Computed properties of NaGeNO (Pmmn)

This crystal was modelled from LiTiNO (Pmmn; itself a constructed crystal) by replacing Ti by Ge, then replacing Li by Na.

The geometry is from r2SCAN (our DFT code, 500 eV cutoff) under symmetry constraints. Values from the hybrid HSE06 (our DFT code) and PBEsol (our DFT code) follow a separate relaxation.

Computing times, on virtual CPUs of a shared AMD EPYC server
Method | k-points | One run
r2SCAN (our DFT code) | 12×9×6 | 62 s on 1 CPU
PBEsol (our DFT code) | 12×9×6 | 55 s on 1 CPU
SCAN (VASP) | 12×9×6 | not given
mTASK (VASP) | 12×9×6 | not given
HSE06 (our DFT code) | 11×9×6 | 60 s on 6 CPUs
RPA@r2SCAN (VASP) | n/a | not given
One run is the wall time to compute the 8-atom cell from scratch, at fixed geometry with those k-points, plus any analysis of its bands, orbitals and charges, which differs between methods. The RPA's time for a cell covers about twenty starts of its program, on the primitive cell and several k-meshes, which count as one run.

A machine-learned potential finds that this structure, once disturbed, distorts and gains at least 89 meV per atom.

The crystal is orthorhombic (Pmmn). Its primitive cell in JSON:
{"lattice_angstrom": [[2.8962, 0.0, 0.0], [0.0, 4.309, 0.0], [0.0, 0.0, 6.5333]], "species": ["Na", "Na", "N", "N", "O", "O", "Ge", "Ge"], "fractional": [[0.0, 0.0, 0.1119], [0.5, 0.5, 0.8881], [0.0, 0.5, 0.5837], [0.5, 0.0, 0.4163], [0.0, 0.5, 0.1815], [0.5, 0.0, 0.8185], [0.0, 0.0, 0.6135], [0.5, 0.5, 0.3865]]}

Property | Method and value
Band gap (eV) | r2SCAN gives 1.93, HSE06 gives 2.77, PBEsol gives 1.36
Formation energy (eV/atom) | r2SCAN gives −0.928, HSE06 gives −0.799, PBEsol gives −0.893
Volume per atom (Å³) | r2SCAN gives 10.19, HSE06 gives 10.16, PBEsol gives 10.30
Bulk modulus (GPa) | HSE06 gives 131, PBEsol gives 121
Harmonic-mean electron mass (m_e) | r2SCAN gives 0.254, HSE06 gives 0.264, PBEsol gives 0.231

In r2SCAN the gap is direct; the valence edge is mainly N p; the conduction edge is mainly Na s, Ge s and O s. The cohesive energies that follow leave out zero-point motion and spin-orbit coupling. Auxiliary-field quantum Monte Carlo (AFQMC, in our DFT code with VASP) gives a cohesive energy of 4.11 ± 0.07 eV/atom at the r2SCAN geometry, while PBEsol gives 4.42, r2SCAN gives 4.04, Hartree-Fock gives 2.01 and the RPA on Hartree-Fock's orbitals gives 3.65.

At 0 K, r2SCAN finds it unstable, with imaginary vibration at the zone centre (down to 257i cm⁻¹). The RPA's numerical error is about 5 meV per atom in a crystal with a clear gap and 15 in one without, or at times three times that, so it doesn't resolve smaller differences. In RPA@r2SCAN (VASP), at the r2SCAN geometry, this crystal's formation energy from the elements is −0.948 eV/atom.